Relaxed surfaces of Co5Ni2SbSn6 (P6/mmm)

Miller indices refer to the conventional cell with roughly a = 5.2 Å, c = 29.6 Å. A slab's termination, or an adsorbate's site, needn't be the most stable one. Unless it was free, the lattice is the bulk crystal's, which may come from another functional.

A (0001) slab with H added as an adsorbate (15 Co, 1 H, 6 Ni, 3 Sb and 18 Sn atoms, net moment 0.5 μB), relaxed in r2SCAN with the first 36 atoms held:
43
Lattice="5.2361 0 0 -2.6155 4.5803 0 0 0 42.2334" pbc="T T F"
Sn 2.62 1.528 5.772
Sn 0.001 3.052 5.772
Sn 0 0 7.92
Co 2.618 0 7.962
Co -1.308 2.29 7.979
Co 1.31 2.29 7.977
Sn 2.619 1.512 10.108
Sn 0.001 3.068 10.108
Co 2.618 0 12.234
Co -1.308 2.29 12.219
Co 1.31 2.29 12.217
Sn 0 0 12.59
Sn 2.617 1.52 14.326
Sn 0.003 3.06 14.326
Sb 0 0 15.909
Ni 2.618 0 16.465
Ni -1.308 2.29 16.456
Ni 1.31 2.29 16.457
Sn 2.617 1.52 18.587
Sn 0.003 3.06 18.587
Sn 0 0 20.693
Co 2.618 0 20.667
Co -1.308 2.29 20.663
Co 1.31 2.29 20.667
Sn 2.621 1.52 22.746
Sn 0 3.06 22.746
Sb 0 0 24.878
Co 2.618 0 24.876
Co -1.308 2.29 24.874
Co 1.31 2.29 24.877
Sn 2.621 1.521 27.006
Sn -0.001 3.059 27.006
Sn 0 0 29.059
Co 2.618 0 29.086
Co -1.308 2.29 29.084
Co 1.31 2.29 29.088
Sn 2.62 1.521 31.136
Sn 0.001 3.06 31.168
Ni 2.616 0.01 33.258
Ni 1.315 2.284 33.258
Ni 3.921 2.285 33.259
Sb 2.619 4.575 33.759
H 2.618 1.525 33.993

A (0001) slab with S added as an adsorbate (15 Co, 6 Ni, 1 S, 3 Sb and 18 Sn atoms, net moment 0.3 μB), relaxed in r2SCAN with the first 36 atoms held:
43
Lattice="5.2361 0 0 -2.6155 4.5803 0 0 0 42.2334" pbc="T T F"
Sn 2.62 1.528 5.772
Sn 0.001 3.052 5.772
Sn 0 0 7.92
Co 2.618 0 7.962
Co -1.308 2.29 7.979
Co 1.31 2.29 7.977
Sn 2.619 1.512 10.108
Sn 0.001 3.068 10.108
Co 2.618 0 12.234
Co -1.308 2.29 12.219
Co 1.31 2.29 12.217
Sn 0 0 12.59
Sn 2.617 1.52 14.326
Sn 0.003 3.06 14.326
Sb 0 0 15.909
Ni 2.618 0 16.465
Ni -1.308 2.29 16.456
Ni 1.31 2.29 16.457
Sn 2.617 1.52 18.587
Sn 0.003 3.06 18.587
Sn 0 0 20.693
Co 2.618 0 20.667
Co -1.308 2.29 20.663
Co 1.31 2.29 20.667
Sn 2.621 1.52 22.746
Sn 0 3.06 22.746
Sb 0 0 24.878
Co 2.618 0 24.876
Co -1.308 2.29 24.874
Co 1.31 2.29 24.877
Sn 2.621 1.521 27.006
Sn -0.001 3.059 27.006
Sn 0 0 29.059
Co 2.618 0 29.086
Co -1.308 2.29 29.084
Co 1.31 2.29 29.088
Sn 2.623 1.518 31.17
Sn 0.002 3.058 31.156
Ni 2.627 0.011 33.264
Ni 1.327 2.282 33.261
Ni 3.921 2.279 33.265
Sb 0.008 0.001 33.779
S 0.007 3.052 34.812

A (0001) slab (15 Co, 6 Ni, 3 Sb and 18 Sn atoms, net moment 0.2 μB), relaxed in r2SCAN with the first 36 atoms held:
42
Lattice="5.2361 0 0 -2.6155 4.5803 0 0 0 42.2334" pbc="T T F"
Sn 2.62 1.528 5.772
Sn 0.001 3.052 5.772
Sn 0 0 7.92
Co 2.618 0 7.962
Co -1.308 2.29 7.979
Co 1.31 2.29 7.977
Sn 2.619 1.512 10.108
Sn 0.001 3.068 10.108
Co 2.618 0 12.234
Co -1.308 2.29 12.219
Co 1.31 2.29 12.217
Sn 0 0 12.59
Sn 2.617 1.52 14.326
Sn 0.003 3.06 14.326
Sb 0 0 15.909
Ni 2.618 0 16.465
Ni -1.308 2.29 16.456
Ni 1.31 2.29 16.457
Sn 2.617 1.52 18.587
Sn 0.003 3.06 18.587
Sn 0 0 20.693
Co 2.618 0 20.667
Co -1.308 2.29 20.663
Co 1.31 2.29 20.667
Sn 2.621 1.52 22.746
Sn 0 3.06 22.746
Sb 0 0 24.878
Co 2.618 0 24.876
Co -1.308 2.29 24.874
Co 1.31 2.29 24.877
Sn 2.621 1.521 27.006
Sn -0.001 3.059 27.006
Sn 0 0 29.059
Co 2.618 0 29.086
Co -1.308 2.29 29.084
Co 1.31 2.29 29.088
Sn 2.624 1.518 31.153
Sn -0.001 3.061 31.154
Ni -1.305 2.288 33.211
Ni 1.313 2.289 33.211
Ni 0.006 4.579 33.209
Sb -2.612 4.579 33.721
